Relaxed structures: amorphous SiO2/HfO2 with an oxide layer of 75% Pm and 25% Nb

Each slab has the added oxide between SiO2 below and HfO2 above. Learned potentials melted, quenched and relaxed it. DFT then relaxed only its middle, for up to 12 steps.

A slab (Hf24Nb2O110Pm6Si24), relaxed in r2SCAN:
166
Lattice="10.5 0 0 0 10.5 0 0 0 29" pbc="T T F"
O 6.88 1.986 5.103
O 9.453 3.037 5.093
O 0.9 5.006 5.197
O 8.8 5.603 5.317
O 7.811 8.13 5.338
O 8.746 0.333 5.476
O 3.539 5.602 5.494
O 6.226 5.941 5.597
Si 8.409 1.913 5.679
Si 9.922 4.499 5.713
O 1.839 7.519 5.707
O 4.389 0.881 5.756
O 4.967 3.49 5.802
Si 7.684 6.596 5.94
Si 5.539 1.998 6.026
Si 2.026 5.938 5.96
O 10.185 8.838 6.026
O 2.057 10.131 6.008
Si 4.941 5.082 6.113
Si 8.664 9.329 6.087
Si 1.22 8.806 6.45
Si 3.386 0.126 6.797
O 8.416 2.32 7.25
O 10.035 4.465 7.342
O 3.985 9.291 7.483
O 5.978 1.661 7.572
O 1.813 5.718 7.561
O 7.998 6.759 7.554
O 8.048 9.364 7.607
O 4.933 5.23 7.716
O 3.024 1.074 8.041
O 1.68 3.224 8.139
O 1.264 8.725 8.071
Si 0.859 4.606 8.256
O 5.887 7.891 8.265
Si 7.259 2.281 8.366
Si 7.469 8.053 8.406
Si 4.512 8.521 8.784
Si 2.828 2.386 8.905
O 6.749 3.704 8.96
Si 5.273 4.439 9.086
O 4.133 3.276 9.178
O 3.473 7.453 9.415
Si 0.592 8.92 9.534
O 7.929 1.386 9.565
O 10.07 10.166 9.638
O 0.494 4.954 9.776
O 4.75 9.675 9.939
O 10.485 7.483 9.989
O 7.774 7.954 9.964
O 2.417 1.797 10.35
Si 9.203 0.824 10.409
O 5.211 5.329 10.421
O 1.817 9.096 10.625
O 10.237 2.048 10.767
Si 0.397 6.157 10.849
Si 2.789 7.82 10.843
O 1.977 6.499 11.379
Si 4.685 9.626 11.55
Pm 7.583 6.604 11.697
O 8.64 0.22 11.818
Si 3.003 1.638 11.84
O 4.034 8.135 11.862
O 9.791 5.918 11.994
Si 0.467 2.639 12.108
O 3.643 0.183 12.213
O 4.032 2.78 12.195
Pm 3.879 4.909 12.241
O 6.105 9.915 12.159
O 1.259 4.03 12.256
O 1.586 1.534 12.696
Si 7.6 9.854 12.753
O 6.061 5.182 12.953
O 7.976 8.336 12.969
O 9.666 2.8 13.11
O 7.557 0.308 14.102
O 2.31 8.301 14.104
Pm 10.375 4.916 14.206
Si 6.662 4.606 14.348
Nb 9.091 1.466 14.439
O 7.23 3.09 14.371
O 10.425 0.308 14.561
O 7.906 5.688 14.636
Pm 2.382 10.466 14.687
O 3.653 2.2 15.012
O 2.061 5.192 15.088
O 10.19 7.226 15.267
O 4.708 10.095 15.329
O 0.419 2.867 15.395
O 5.421 4.614 15.412
Pm 5.851 1.717 15.722
Hf 2.27 7.279 15.703
Hf 2.369 3.296 15.938
O 7.299 8.33 15.959
Nb 8.572 6.955 16.075
O 8.622 1.659 16.226
O 4.236 7.127 16.167
O 9.547 5.059 16.525
Hf 5.362 8.79 16.547
O 2.101 9.148 16.633
O 1.925 1.356 16.925
Hf 10.399 1.855 17.244
Hf 5.244 5.058 17.374
O 6.89 6.262 17.424
O 6.261 0.003 17.528
O 6.383 3.329 17.637
O 3.551 3.767 17.57
O 1.551 6.629 17.674
O 0.95 3.565 17.881
O 9.205 7.246 18.025
O 10.485 10.444 17.994
Hf 10.488 5.401 18.169
Hf 2.04 10.229 18.306
O 4.097 9.086 18.388
O 4.326 6.202 18.721
O 9.088 2.12 18.785
O 3.716 1.272 18.966
Hf 5.19 0.045 19.2
Hf 2.478 3.074 19.211
Hf 7.551 3.301 19.221
Hf 7.632 6.667 19.222
Hf 2.671 6.903 19.297
Pm 8.675 10.384 19.304
O 8.921 4.968 19.356
O 1.34 1.556 19.689
O 1.709 5.081 19.748
O 6.953 8.606 19.679
O 1.683 8.67 19.69
O 6.712 1.452 19.786
O 6.479 5.037 19.752
O 5.067 3.307 21.361
O 10.316 3.302 21.352
O 5.067 6.807 21.36
O 10.315 6.806 21.352
O 5.068 10.309 21.36
O 10.317 10.307 21.357
O 2.347 3.308 21.548
O 7.595 3.309 21.554
O 2.346 6.806 21.552
O 7.596 6.81 21.56
O 2.347 10.306 21.551
O 7.597 10.311 21.555
Hf 1.232 1.556 21.833
Hf 6.481 1.56 21.843
Hf 1.234 5.055 21.834
Hf 6.484 5.059 21.845
Hf 1.234 8.556 21.836
Hf 6.485 8.561 21.843
Hf 3.817 3.307 22.943
Hf 9.072 3.307 22.941
Hf 3.82 6.806 22.944
Hf 9.074 6.807 22.944
Hf 3.819 10.306 22.943
Hf 9.071 10.309 22.943
O 5.117 1.557 23.32
O 10.369 1.558 23.313
O 5.118 5.058 23.319
O 10.37 5.055 23.309
O 5.118 8.556 23.316
O 10.37 8.552 23.312
O 2.675 1.559 23.359
O 7.926 1.56 23.368
O 2.675 5.056 23.365
O 7.928 5.058 23.37
O 2.675 8.557 23.366
O 7.928 8.563 23.37

A slab (Hf24Nb2O110Pm6Si24), relaxed in r2SCAN:
166
Lattice="10.5 0 0 0 10.5 0 0 0 30" pbc="T T F"
O 8.882 0.385 5.235
O 0.942 1.291 5.328
O 6.196 0.616 5.547
O 3.593 0.827 5.462
O 0.524 9.231 5.457
O 0.556 6.672 5.689
Si 10.387 0.167 5.815
O 7.774 2.646 6.028
O 2.601 3.229 5.97
Si 7.65 1.052 6.08
Si 2.325 1.642 6.071
O 9.667 4.363 6.186
O 2.803 8.039 6.194
Si 1.197 8.036 6.31
Si 4.857 0.524 6.445
O 5.389 7.23 6.377
O 7.023 5.058 6.451
Si 8.195 3.984 6.807
O 4.294 5.002 6.782
Si 0.125 5.529 6.755
Si 5.708 5.776 7.038
Si 4.173 8.086 7.054
O 4.696 9.592 7.147
Si 2.924 4.26 7.185
O 10.269 0.291 7.425
O 1.544 5.079 7.415
O 7.701 0.554 7.632
O 2.305 1.253 7.674
O 4.858 1.587 7.703
O 9.619 6.216 7.849
O 0.794 8.129 7.907
O 8.791 8.791 8.329
Si 8.999 10.402 8.335
O 8.339 3.732 8.403
O 3.883 7.493 8.548
Si 3.509 1.893 8.581
O 3.242 3.494 8.59
O 5.988 5.991 8.626
Si 9.894 7.629 8.586
O 9.4 0.303 9.803
O 3.519 1.281 10.043
Si 8.115 3.735 10.028
O 0.591 2.328 10.118
Si 6.255 6.363 10.143
O 10.152 7.258 10.135
Si 3.653 7.711 10.161
O 1.175 4.972 10.33
O 7.196 5.041 10.498
O 7.594 2.303 10.581
O 3.763 9.271 10.612
Si 0.06 0.919 10.741
O 2.228 7.26 10.695
O 7.129 7.647 10.673
O 4.783 6.668 10.826
O 1.321 10.42 10.837
Si 0.86 6.463 10.935
Si 2.937 0.13 11.047
O 9.419 4.078 10.982
Si 0.562 3.661 11.059
O 7.365 10.317 11.647
Si 7.993 1.321 11.88
O 9.623 1.222 12.042
Si 7.195 8.716 12.01
O 1.267 3.302 12.45
O 0.323 6.305 12.425
O 3.184 0.687 12.524
Pm 8.418 5.805 12.55
O 5.843 8.561 12.847
O 6.241 4.512 12.861
O 8.333 8.061 12.934
O 7.375 2.028 13.186
O 4.906 2.279 13.62
Hf 2.917 2.745 13.639
Si 6.278 3.153 13.731
O 3.482 8.189 13.685
Pm 4.818 6.267 13.883
Pm 4.81 10.257 13.969
O 3.136 4.691 14.113
O 9.332 4.66 14.102
Pm 0.822 5.716 14.644
O 6.964 6.315 14.69
O 9.167 9.561 14.987
Hf 7.915 8.182 15.209
Si 2.931 8.315 15.197
O 2.659 1.837 15.257
O 6.525 3.574 15.284
O 1.42 7.839 15.362
O 3.262 9.846 15.616
Hf 8.154 4.953 15.742
O 9.337 6.701 15.738
O 6.285 9.37 15.711
O 8.969 3.013 15.985
O 3.909 7.27 16.009
O 1.111 4.075 16.255
O 0.477 0.842 16.357
Pm 10.479 9.113 16.643
Nb 0.014 2.541 16.78
Hf 2.975 0.864 17.122
O 4.097 2.67 17.258
O 8.075 8.391 17.384
O 4.943 0.335 17.555
Pm 6.287 2.737 17.607
Hf 2.862 4.179 17.634
O 7.605 0.804 17.73
O 7.717 4.584 17.676
Nb 6.44 9.68 17.67
O 4.595 5.231 17.825
O 2.032 6.133 17.879
O 1.957 9.722 17.918
O 1.725 2.417 18.026
Hf 3.959 7.044 18.054
O 5.503 8.232 18.401
O 9.727 2.609 18.6
O 9.769 6.243 18.764
O 9.819 9.715 18.842
Hf 8.702 0.885 19.499
Hf 8.684 4.587 19.468
Hf 8.774 7.908 19.457
O 2.724 4.266 19.657
Hf 1.192 6.197 19.742
O 2.902 7.759 19.702
O 7.316 9.7 19.724
O 2.753 0.917 19.776
O 7.358 2.683 19.794
Hf 1.298 9.757 19.794
O 7.482 6.232 19.944
Hf 1.198 2.61 19.968
O 0.186 4.396 20.184
O 0.291 7.95 20.234
O 0.178 0.935 20.357
O 4.793 2.664 20.985
O 4.782 6.145 20.976
O 4.788 9.654 21.037
Hf 3.825 0.898 21.544
O 8.193 0.888 21.49
O 8.211 4.376 21.499
O 8.256 8.042 21.477
O 2.344 2.687 21.645
Hf 3.824 4.408 21.563
O 2.281 6.098 21.583
Hf 3.832 7.911 21.581
O 2.328 9.601 21.607
Hf 6.723 2.659 21.859
Hf 6.722 6.163 21.859
Hf 6.723 9.66 21.862
O 5.833 0.91 22.484
O 10.308 2.651 22.515
O 5.834 4.411 22.477
O 10.307 6.156 22.518
O 5.832 7.91 22.486
O 10.307 9.654 22.527
Hf 9.245 0.908 23.232
Hf 9.246 4.409 23.219
Hf 9.245 7.909 23.227
O 2.885 0.906 23.405
O 2.887 4.41 23.403
O 2.889 7.909 23.415
Hf 1.558 2.655 23.452
Hf 1.559 6.157 23.454
Hf 1.56 9.654 23.457
O 8.03 2.658 23.578
O 8.028 6.153 23.574
O 8.028 9.654 23.584
O 0.519 0.909 24.301
O 0.52 4.404 24.291
O 0.518 7.903 24.299

A slab (Hf24Nb2O110Pm6Si24), relaxed in r2SCAN:
166
Lattice="10.5 0 0 0 10.5 0 0 0 30" pbc="T T F"
O 8.595 2.858 5.409
O 0.786 3.398 5.585
O 10.207 0.818 5.673
O 5.875 2.416 5.73
O 2.65 5.409 5.747
O 3.262 2.797 5.884
O 1.741 9.798 5.949
Si 10.053 2.413 6.011
O 3.583 8.041 5.957
O 4.184 0.282 6.169
Si 7.246 3.088 6.31
Si 2.167 3.931 6.288
Si 4.482 1.883 6.414
O 9.866 8.601 6.367
O 5.073 6.066 6.521
Si 3.209 9.513 6.545
Si 0.245 10.005 6.483
O 7.181 4.684 6.593
Si 3.532 6.531 6.561
O 7.477 7.368 6.559
Si 6.567 6.095 7.096
Si 8.673 8.107 7.391
O 10.048 2.59 7.621
O 7.49 2.323 7.719
O 2.063 4.099 7.923
O 4.572 2.184 8.004
O 2.935 6.519 8.082
O 3.147 9.309 8.147
O 0.291 10.341 8.073
O 8.343 9.506 8.186
Si 8.811 2.454 8.641
O 6.499 6.269 8.717
O 8.938 7.068 8.66
Si 2.335 5.307 8.993
Si 9.527 10.202 9.083
Si 4.835 1.442 9.437
O 6.055 0.349 9.487
O 8.96 1.133 9.544
O 0.77 5.502 9.589
O 9.168 3.679 9.674
Si 7.687 6.865 9.68
Si 3.39 9.503 9.705
O 3.52 0.607 9.931
O 3.41 4.882 10.111
O 4.732 8.736 10.159
O 7.205 8.267 10.335
Si 9.863 4.994 10.36
O 4.962 2.696 10.464
O 9.834 9.413 10.467
Si 6.12 9.501 10.501
O 8.444 5.833 10.637
O 2.239 8.851 10.609
Si 3.905 3.723 11.119
O 2.572 2.947 11.694
O 10.39 4.965 11.914
O 6.242 10.085 11.962
Si 9.794 9.105 12.059
Si 2.101 8.473 12.167
O 1.656 6.938 12.308
O 4.677 4.388 12.405
O 9.629 7.527 12.372
O 0.837 9.415 12.671
Si 0.193 6.318 12.795
O 8.997 10.115 13.019
O 3.324 8.889 13.113
Si 2.162 2.917 13.269
O 0.907 2.12 13.721
O 2.451 4.502 13.806
Pm 6.918 0.318 13.867
Si 4.091 4.126 13.888
O 3.639 2.496 14.062
O 6.672 2.633 14.251
O 0.237 6.032 14.347
Pm 0.246 0.215 14.592
Si 3.565 9.153 14.723
O 5.121 9.682 14.889
O 4.8 4.767 15.132
O 2.55 10.324 15.251
O 8.058 8.561 15.413
O 3.521 7.718 15.51
O 8.567 0.667 15.612
O 7.092 5.702 15.588
Nb 6.628 3.741 15.677
Pm 1.769 5.647 15.899
Pm 5.91 7.722 15.995
Pm 3.277 1.723 16.51
O 1.765 3.298 16.49
O 8.326 3.702 16.523
Nb 8.561 9.709 16.734
O 10.497 9.815 16.771
O 5.481 2.866 16.91
O 10.342 6.4 16.973
Hf 8.473 5.67 17.11
O 6.689 9.644 17.363
O 7.136 7.082 17.85
O 1.765 1.062 18.38
Pm 0.441 3.044 18.397
O 1.72 5.153 18.506
O 9.523 1.031 18.645
O 4.317 1.261 18.656
O 6.946 4.694 18.671
O 1.664 8.283 18.684
O 9.449 8.427 18.67
O 4.425 4.823 18.818
O 9.511 4.958 18.805
O 4.697 8.216 18.755
O 6.839 1.351 18.887
Hf 0.474 10.017 18.916
Hf 0.454 6.642 19.017
Hf 5.663 10.173 19.028
Hf 5.694 3.03 19.077
Hf 5.709 6.391 19.19
Hf 2.958 1.299 20.233
O 1.914 3.052 20.18
Hf 2.946 4.824 20.219
Hf 3.07 8.294 20.248
Hf 8.351 1.29 20.267
O 7.139 9.811 20.311
Hf 8.279 4.669 20.361
Hf 8.388 8.246 20.369
O 7.164 6.557 20.538
O 1.893 10.052 20.466
O 7.094 3.059 20.6
O 1.915 6.588 20.558
O 4.402 2.97 20.697
O 9.607 2.993 20.666
O 9.735 6.616 20.734
O 9.699 10.005 20.739
O 4.404 10.051 20.699
O 4.408 6.561 20.766
O 3.28 1.282 22.401
O 8.531 1.288 22.395
O 3.277 4.786 22.399
O 8.525 4.788 22.396
O 3.279 8.286 22.402
O 8.528 8.28 22.399
O 0.556 1.281 22.597
O 5.808 1.282 22.588
O 0.554 4.782 22.602
O 5.804 4.782 22.589
O 0.556 8.276 22.6
O 5.806 8.283 22.59
Hf 4.69 3.032 22.88
Hf 9.942 3.032 22.883
Hf 4.69 6.532 22.879
Hf 9.94 6.529 22.889
Hf 4.69 10.033 22.883
Hf 9.943 10.029 22.882
Hf 2.027 1.28 23.986
Hf 7.277 1.282 23.978
Hf 2.028 4.78 23.988
Hf 7.274 4.782 23.98
Hf 2.028 8.279 23.989
Hf 7.275 8.281 23.981
O 8.569 10.035 24.349
O 0.879 3.03 24.413
O 3.321 3.031 24.353
O 6.127 3.032 24.406
O 8.569 3.034 24.351
O 0.881 6.529 24.419
O 3.324 6.532 24.355
O 6.128 6.532 24.404
O 8.569 6.531 24.36
O 0.879 10.028 24.412
O 3.321 10.034 24.358
O 6.129 10.033 24.407

A slab (Hf24Nb2O110Pm6Si24), relaxed in r2SCAN:
166
Lattice="10.5 0 0 0 10.5 0 0 0 30" pbc="T T F"
O 2.804 2.815 5.49
O 8.186 3.61 5.471
O 5.684 2.677 5.638
O 4.209 0.537 5.701
O 9.304 6.249 5.728
O 0.268 4.088 5.811
O 7.726 0.898 5.855
O 0.856 7.983 5.913
Si 4.201 2.12 6.063
Si 7.235 2.443 6.146
Si 9.264 4.665 6.145
O 6.186 9.282 6.134
O 3.549 8.567 6.221
O 8.827 8.846 6.154
Si 1.425 3.113 6.382
Si 9.853 7.605 6.464
Si 4.667 9.713 6.522
Si 7.643 9.903 6.547
O 0.707 1.694 6.776
Si 2.077 8.446 6.896
O 1.689 9.894 7.501
O 4.124 2.274 7.669
O 8.797 4.752 7.699
O 7.365 2.613 7.768
O 1.978 3.761 7.767
Si 0.971 0.713 8.058
O 2.145 7.383 8.129
O 10.065 7.369 8.09
O 4.688 10.034 8.11
O 7.71 10.076 8.158
Si 2.926 2.761 8.636
Si 7.881 3.848 8.686
O 10.11 0.345 8.821
O 6.411 4.535 9.003
O 1.993 1.491 9.066
Si 0.854 7.152 9.094
Si 8.613 0.023 9.439
O 3.782 3.639 9.71
Si 4.728 9.699 9.677
O 1.17 5.71 9.801
O 7.882 1.403 9.995
O 8.731 3.834 10.044
Si 5.265 4.222 10.111
O 5.499 8.307 10.147
O 5.422 0.511 10.279
O 0.574 8.182 10.314
O 3.268 9.649 10.385
O 8.54 9.541 10.693
Si 6.513 1.506 10.84
O 5.055 5.669 10.826
O 5.947 3.018 11.012
Si 1.357 5.212 11.329
Si 5.166 7.198 11.329
O 0.316 4.013 11.636
Si 9.164 4.054 11.578
O 2.775 4.782 11.945
Si 0.553 8.082 11.929
O 3.793 7.745 12.009
Si 3.191 9.277 11.982
O 0.966 6.517 12.248
O 8.74 5.392 12.316
O 6.831 0.928 12.351
O 8.68 2.793 12.47
O 6.304 7.24 12.515
O 1.645 9.135 12.48
Pm 7.842 9.181 12.802
O 9.798 8.145 12.919
O 3.914 10.334 12.918
Si 7.827 1.771 13.351
Si 3.136 4.724 13.544
O 3.674 3.279 13.928
O 8.785 0.67 13.993
O 4.216 5.893 14.041
Pm 9.982 5.944 14.069
O 6.801 2.431 14.414
O 1.788 5.093 14.417
Nb 6.116 6.739 14.498
Pm 3.754 1.244 14.582
O 6.102 8.806 14.564
O 6.652 4.973 14.743
O 8.043 7.112 14.936
O 1.651 0.669 15.484
Si 7.188 3.632 15.471
O 8.816 3.689 15.564
O 0.764 7.467 15.711
O 3.242 8.789 15.719
Pm 9.835 1.53 15.944
Pm 2.861 6.358 16.022
O 9.992 9.687 16.017
Nb 1.352 9.35 16.061
O 5.255 6.981 16.239
Hf 5.195 9.136 16.275
O 5.088 0.621 16.41
O 7.962 0.918 16.801
O 6.235 3.376 16.774
Pm 8.979 7.869 16.946
O 1.852 5.055 17.503
O 6.866 8.711 17.513
Hf 6.46 1.415 17.774
O 1.491 9.312 17.898
O 7.135 5.916 18.441
O 4.499 9.021 18.375
O 10.216 2.609 18.477
O 9.789 6.011 18.56
O 4.706 2.551 18.732
O 7.529 2.92 18.694
Hf 0.529 4.417 18.731
O 4.476 5.89 18.657
O 9.478 9.337 18.698
Hf 5.865 7.468 18.773
Hf 6.007 4.252 18.981
O 7.333 0.681 19.675
Hf 0.71 9.371 19.753
O 2.215 0.424 19.96
Hf 8.85 2.427 20.036
O 2.139 4.194 20.037
Hf 8.513 5.994 20.138
O 2.221 7.915 20.093
Hf 3.709 9.493 20.126
Hf 3.425 2.347 20.176
Hf 3.233 5.964 20.203
O 7.346 7.781 20.175
Hf 8.288 9.569 20.245
O 7.308 4.436 20.53
O 9.904 0.558 20.63
O 9.897 4.243 20.591
O 4.74 7.662 20.623
O 4.658 0.727 20.681
O 4.606 4.241 20.655
O 9.985 7.92 20.713
O 3.512 2.479 22.279
O 8.763 2.487 22.282
O 3.518 5.985 22.277
O 8.766 5.983 22.283
O 3.516 9.49 22.282
O 8.767 9.483 22.282
O 0.791 2.484 22.478
O 6.041 2.482 22.476
O 0.794 5.982 22.472
O 6.044 5.985 22.479
O 0.793 9.483 22.48
O 6.045 9.484 22.473
Hf 4.926 0.732 22.766
Hf 10.179 0.733 22.766
Hf 4.93 4.233 22.762
Hf 10.177 4.234 22.766
Hf 4.931 7.735 22.764
Hf 10.179 7.732 22.766
Hf 2.264 2.482 23.865
Hf 7.512 2.482 23.866
Hf 2.265 5.982 23.861
Hf 7.516 5.983 23.869
Hf 2.265 9.483 23.867
Hf 7.514 9.483 23.866
O 3.558 0.735 24.241
O 8.806 0.736 24.237
O 3.559 4.232 24.232
O 8.809 4.235 24.241
O 3.559 7.735 24.233
O 8.809 7.733 24.239
O 1.116 0.734 24.293
O 6.365 0.733 24.292
O 1.118 4.236 24.291
O 6.367 4.233 24.29
O 1.118 7.73 24.292
O 6.368 7.737 24.294

A slab (Hf24Nb2O110Pm6Si24), relaxed in r2SCAN:
166
Lattice="10.5 0 0 0 10.5 0 0 0 29" pbc="T T F"
O 7.322 1.73 5.003
O 6.641 9.567 5.083
O 9.236 10.458 5.112
O 0.609 8.67 5.228
O 7.77 4.581 5.321
O 7.495 7.1 5.269
O 1.306 0.767 5.472
O 10.034 6.24 5.535
Si 7.697 0.242 5.556
O 2.22 6.694 5.729
O 4.83 7.526 5.671
Si 6.352 8.117 5.815
Si 0.179 10.134 5.766
O 3.028 2.708 5.942
Si 7.357 3.101 5.91
Si 8.454 5.959 5.911
O 4.219 4.967 6.031
Si 0.727 7.261 6.029
Si 3.73 6.478 6.295
O 5.844 3.1 6.527
Si 1.938 1.7 6.644
Si 4.263 3.494 6.698
O 8.655 2.882 6.838
O 7.672 0.173 7.19
O 0.671 2.4 7.445
O 6.643 8.289 7.398
O 0.143 10.117 7.397
O 8.443 6.073 7.544
O 0.541 7.594 7.629
O 2.887 0.908 7.73
O 3.634 6.554 7.893
Si 9.725 2.888 8.026
Si 7.491 9.409 8.198
O 3.903 3.24 8.29
Si 0.024 8.908 8.477
O 10.012 4.357 8.66
O 8.901 8.787 8.682
Si 3.499 1.808 8.992
Si 9.065 5.612 8.957
O 9.075 1.988 9.212
Si 3.57 6.733 9.496
O 6.68 9.772 9.497
O 4.833 1.099 9.581
O 7.805 5.146 9.88
O 9.991 6.536 9.924
O 2.041 6.649 9.937
O 0.654 9.356 9.864
O 4.117 8.164 10.096
O 2.466 2.02 10.225
O 4.398 5.567 10.284
Si 5.963 0.345 10.429
Si 0.843 5.939 10.712
Si 8.67 1.781 10.751
O 0.881 4.362 10.877
O 7.125 1.337 10.969
O 9.738 0.732 11.349
Si 0.358 10.001 11.334
Si 7.821 4.674 11.417
O 8.654 3.232 11.574
Si 4.723 8.451 11.585
O 5.449 9.907 11.658
O 1.796 0.057 11.789
Si 2.438 1.558 11.807
Si 5.049 5.633 11.767
O 6.292 4.565 11.889
O 5.696 7.17 11.912
O 0.721 6.4 12.29
O 10.315 8.902 12.339
O 3.924 1.632 12.375
O 8.64 5.634 12.433
O 3.596 8.538 12.74
O 1.446 2.255 12.926
Pm 0.121 4.117 12.944
O 4.16 5.422 13.066
Hf 9.621 7.271 13.19
O 8.037 8.507 13.657
Pm 4.8 1.349 14.313
Si 3.455 8.597 14.346
O 7.156 0.995 14.715
O 9.51 2.869 14.752
O 5.73 3.346 14.807
O 2.208 7.642 14.788
Nb 8.256 9.938 14.809
O 1.468 4.272 14.872
Pm 5.408 5.74 14.883
O 10.256 6.438 14.921
O 3.188 10.079 14.995
O 9.985 10.455 14.978
Pm 1.06 1.738 15.141
O 4.768 8.085 15.151
O 7.641 5.176 15.331
Hf 7.617 3.173 15.354
Nb 1.681 5.963 15.543
O 3.273 2.109 15.917
O 3.518 5.653 16.201
O 7.954 9.003 16.379
Pm 9.178 5.627 17.007
O 1.154 6.048 17.328
Pm 3.958 9.3 17.277
O 7.827 3.369 17.354
O 5.345 0.614 17.479
Hf 4.087 2.284 17.685
O 10.413 3.732 17.724
O 5.262 4.059 17.717
O 0.004 0.537 17.774
O 9.865 7.639 17.846
O 4.966 7.289 17.873
O 7.945 0.664 18.011
Hf 9.084 9.434 18.006
Hf 3.866 5.525 18.203
Hf 9.218 2.199 18.36
O 2.806 3.696 18.425
O 2.907 0.896 18.505
O 2.094 8.909 18.574
O 7.514 5.842 18.745
Hf 6.636 4.004 19.238
Hf 0.903 7.39 19.183
Hf 1.292 0.252 19.308
Hf 6.367 0.425 19.261
Hf 1.102 4.19 19.301
Hf 6.338 7.418 19.32
O 7.591 8.997 19.252
O 2.39 5.972 19.506
O 5.287 2.216 19.658
O 5.133 9.305 19.698
O 0.277 2.213 19.785
O 7.95 2.547 19.805
O 5.201 5.621 19.83
O 10.302 5.693 19.777
O 10.363 9.247 19.802
O 1.093 0.485 21.428
O 6.342 0.485 21.418
O 1.092 3.983 21.425
O 6.34 3.988 21.418
O 1.094 7.489 21.424
O 6.342 7.485 21.416
O 3.815 0.489 21.611
O 9.067 0.486 21.618
O 3.811 3.986 21.61
O 9.066 3.987 21.618
O 3.816 7.487 21.618
O 9.064 7.489 21.613
Hf 4.931 2.238 21.897
Hf 10.183 2.237 21.91
Hf 4.928 5.736 21.899
Hf 10.179 5.739 21.903
Hf 4.931 9.238 21.898
Hf 10.183 9.237 21.909
Hf 2.349 0.486 23.009
Hf 7.595 0.485 23.004
Hf 2.345 3.985 23.008
Hf 7.592 3.986 23.004
Hf 2.345 7.486 23.008
Hf 7.592 7.486 23.003
O 1.05 2.238 23.386
O 3.494 2.237 23.427
O 6.299 2.239 23.371
O 8.74 2.236 23.431
O 1.047 5.741 23.376
O 3.489 5.732 23.428
O 6.295 5.737 23.375
O 8.737 5.739 23.427
O 1.053 9.236 23.383
O 3.495 9.24 23.427
O 6.299 9.238 23.372
O 8.741 9.234 23.431
